Relaxed point defects in BaWS4 (I41/acd)

Each is one defect in a periodic cell, named by the atoms that it adds and removes. Nearby atoms may have rearranged, and its site needn't be the most stable one. Unless it was free, the lattice is the bulk crystal's, which may come from another functional.

S in place of one W atom (Ba8S33W7, charge -2), loosely relaxed in r2SCAN+rVV10:
48
Lattice="-11.7691 0 0 0 -11.7691 0 -5.8846 -5.8846 10.5822" pbc="T T T"
S -10.585 -10.384 0.009
S -4.689 -7.288 0.002
S -7.089 -4.606 0.01
W -2.988 -2.551 0.034
S -4.838 -1.372 0.01
W -2.898 -8.55 0.054
S -1.092 -7.316 0.062
S -8.753 -7.832 1.724
S -8.865 -1.989 1.674
S -2.932 -9.817 1.846
S -2.951 -3.779 1.849
Ba -5.975 -2.958 2.638
Ba -5.886 -8.842 2.653
Ba -11.653 -8.879 2.804
Ba -11.762 -2.844 2.753
S -6.859 -11.739 3.529
S -5.025 -5.908 3.476
S -11.03 -5.814 3.471
S -12.331 -11.758 3.705
S -4.334 -13.594 5.237
S -13.558 -7.641 5.223
S -10.145 -13.953 5.288
S -11.017 -11.82 5.308
W -5.564 -11.782 5.297
S -4.321 -9.979 5.345
S -10.1 -9.427 5.302
S -7.525 -7.696 5.308
W -12.287 -5.863 5.271
W -6.29 -5.89 5.276
S -7.556 -4.096 5.26
S -13.529 -4.063 5.351
S -12.274 -11.805 6.963
S -10.982 -5.906 7.035
S -6.839 -11.822 7.078
S -5 -5.873 7.059
Ba -11.675 -14.683 7.834
Ba -11.737 -8.884 7.773
Ba -5.892 -14.735 7.926
Ba -5.97 -8.816 7.927
S -14.716 -13.742 8.747
S -14.72 -7.991 8.719
S -8.757 -15.738 8.872
S -8.86 -9.777 8.888
S -12.871 -16.25 10.523
W -14.678 -15.011 10.539
S -16.608 -10.4 10.549
W -14.759 -9.223 10.53
S -7.084 -7.169 10.554

Ba in place of one S atom (Ba9S31W8, charge +2), loosely relaxed in r2SCAN+rVV10:
48
Lattice="-11.7691 0 0 0 -11.7691 0 -5.8846 -5.8846 10.5822" pbc="T T T"
S -10.668 -10.495 0.019
S -7.094 -10.58 0.056
W -2.923 -8.551 0.103
S -1.13 -7.302 0.078
S -1.02 -1.318 0.088
W -2.863 -2.494 0.217
S -4.632 -1.19 0.186
S -8.805 -2.033 1.42
S -8.86 -7.88 1.591
S -3 -9.711 1.961
S -2.839 -3.679 2.05
Ba -5.98 -8.763 2.579
Ba -5.929 -2.94 2.581
Ba -11.752 -8.912 2.687
Ba -11.626 -2.811 2.738
S -11.033 -5.851 3.241
S -4.989 -5.875 3.445
S -7.025 -11.737 3.506
S -12.879 -11.794 4.023
S -7.565 -7.59 5.226
W -12.073 -5.874 5.168
W -6.275 -5.822 5.219
S -7.484 -3.993 5.19
S -4.384 -13.423 5.3
W -11.117 -11.737 5.307
W -5.76 -11.702 5.271
S -4.555 -9.84 5.323
S -13.271 -7.702 5.337
S -13.286 -4.066 5.376
S -10.092 -9.835 5.467
S -10.047 -13.598 5.589
S -10.514 -5.864 6.726
S -5.005 -5.823 7.008
S -6.989 -11.755 7.07
Ba -14.253 -11.377 7.153
Ba -6.008 -14.725 7.931
Ba -6.146 -8.679 7.92
Ba -11.6 -15.018 8.032
Ba -11.519 -8.459 8.065
S -14.709 -8.212 8.416
S -14.671 -14.097 8.571
S -8.725 -15.872 9.026
S -8.871 -9.767 9.105
S -16.491 -10.572 10.327
S -12.886 -10.565 10.316
W -14.706 -9.324 10.326
W -14.739 -15.181 10.514
S -10.621 -13.212 10.501

Ba in place of one S atom (Ba9S31W8, charge +1, atomic moments summing to 0.8 μB), loosely relaxed in r2SCAN+rVV10:
48
Lattice="-11.7691 0 0 0 -11.7691 0 -5.8846 -5.8846 10.5822" pbc="T T T"
S -7.078 -10.598 0.033
S -10.665 -10.5 0.009
W -2.92 -8.545 0.1
S -1.128 -7.292 0.073
S -1.021 -1.31 0.075
W -2.87 -2.486 0.212
S -4.64 -1.177 0.18
S -8.821 -2.02 1.433
S -8.845 -7.88 1.587
S -2.993 -9.704 1.959
S -2.851 -3.666 2.053
Ba -5.984 -8.799 2.592
Ba -5.935 -2.901 2.593
Ba -11.736 -8.913 2.668
Ba -11.634 -2.812 2.71
S -11.013 -5.848 3.245
S -5.015 -5.878 3.432
S -7.057 -11.722 3.508
S -12.888 -11.788 4.015
S -7.57 -7.599 5.237
W -12.063 -5.878 5.168
W -6.285 -5.826 5.216
S -7.492 -3.993 5.192
S -4.372 -13.425 5.31
W -11.133 -11.733 5.307
W -5.764 -11.702 5.268
S -4.536 -9.84 5.328
S -13.263 -7.706 5.321
S -13.279 -4.071 5.369
S -10.102 -9.832 5.455
S -10.072 -13.601 5.589
S -10.516 -5.873 6.738
S -5.01 -5.824 7
S -6.969 -11.763 7.098
Ba -14.287 -11.382 7.184
Ba -5.987 -14.713 7.926
Ba -6.126 -8.703 7.924
Ba -11.604 -15.028 8.041
Ba -11.531 -8.473 8.083
S -14.701 -8.209 8.421
S -14.652 -14.105 8.563
S -8.716 -15.864 9.022
S -8.872 -9.762 9.097
S -16.489 -10.579 10.328
S -12.868 -10.553 10.334
W -14.702 -9.319 10.339
W -14.725 -15.19 10.511
S -10.625 -13.214 10.503

W in place of one Ba atom (Ba7S32W9, charge +4), loosely relaxed in r2SCAN+rVV10:
48
Lattice="-11.7691 0 0 0 -11.7691 0 -5.8846 -5.8846 10.5822" pbc="T T T"
S -10.744 -10.472 0.025
S -7.137 -10.491 0.042
W -2.895 -8.431 0.034
S -1.085 -7.194 0.029
S -4.679 -7.16 0.079
S -2.86 -3.393 1.536
S -8.942 -2.613 1.534
S -8.883 -7.866 1.707
S -2.932 -9.757 1.779
Ba -11.775 -8.82 2.571
Ba -5.932 -8.829 2.611
Ba -5.89 -2.915 2.669
Ba -11.806 -2.948 3.333
S -4.975 -5.848 3.434
S -6.874 -11.791 3.498
S -12.623 -11.61 3.848
S -10.913 -6.034 3.854
S -4.277 -13.588 5.221
W -5.524 -11.779 5.231
S -4.252 -9.999 5.152
S -7.48 -7.66 5.234
W -6.266 -5.838 5.209
S -7.554 -4.057 5.198
W -11.465 -11.335 5.669
S -10.248 -9.501 5.72
S -13.248 -8.175 5.74
W -12.049 -6.327 5.686
S -10.255 -13.137 5.888
S -13.277 -4.542 5.928
S -6.771 -11.712 7.04
S -4.944 -5.811 6.966
S -12.873 -10.976 7.368
S -10.606 -6.704 7.352
Ba -5.743 -8.773 7.669
Ba -5.944 -14.693 7.881
W -11.738 -8.832 7.966
Ba -11.793 -14.659 8.265
S -9.645 -9.941 8.584
S -13.838 -7.73 8.636
S -8.847 -15.585 8.821
S -14.777 -13.879 8.76
S -15.746 -10.709 9.523
S -7.663 -7.058 9.596
S -12.277 -10.33 10.214
W -14.246 -9.329 10.188
W -9.235 -8.391 10.186
S -11.144 -7.286 10.177
W -14.818 -15.12 10.576

W in place of one Ba atom (Ba7S32W9, charge +3, atomic moments summing to 0.9 μB), loosely relaxed in r2SCAN+rVV10:
48
Lattice="-11.7691 0 0 0 -11.7691 0 -5.8846 -5.8846 10.5822" pbc="T T T"
S -10.728 -10.488 0.044
W -8.928 -9.237 0.024
W -2.899 -8.435 0.044
S -7.116 -10.467 0.053
S -4.686 -7.173 0.106
S -1.089 -7.196 0.051
S -2.851 -3.348 1.523
S -8.934 -2.636 1.546
S -2.928 -9.785 1.772
S -8.883 -7.89 1.757
Ba -11.785 -8.838 2.596
Ba -5.914 -8.829 2.62
Ba -5.88 -2.917 2.614
Ba -11.8 -2.957 3.32
S -4.959 -5.839 3.423
S -6.869 -11.798 3.48
S -12.6 -11.632 3.841
S -10.961 -6.035 3.833
S -4.287 -13.607 5.214
W -5.528 -11.794 5.221
S -4.254 -10.015 5.152
S -7.464 -7.642 5.23
W -6.247 -5.821 5.201
S -7.531 -4.039 5.188
W -11.464 -11.356 5.685
W -12.053 -6.309 5.704
S -10.279 -9.497 5.755
S -13.237 -8.174 5.792
S -10.244 -13.161 5.887
S -13.27 -4.504 5.933
S -6.779 -11.728 7.024
S -4.926 -5.799 6.956
S -12.902 -11.033 7.339
S -10.58 -6.659 7.314
Ba -5.738 -8.774 7.673
Ba -5.937 -14.696 7.901
W -11.751 -8.83 7.974
Ba -11.802 -14.624 8.258
S -9.582 -9.963 8.61
S -13.926 -7.708 8.661
S -8.852 -15.564 8.816
S -14.785 -13.866 8.802
S -15.81 -10.71 9.554
S -7.623 -7.036 9.583
S -12.296 -10.314 10.147
W -9.207 -8.379 10.144
S -11.153 -7.316 10.111
W -14.283 -9.327 10.166
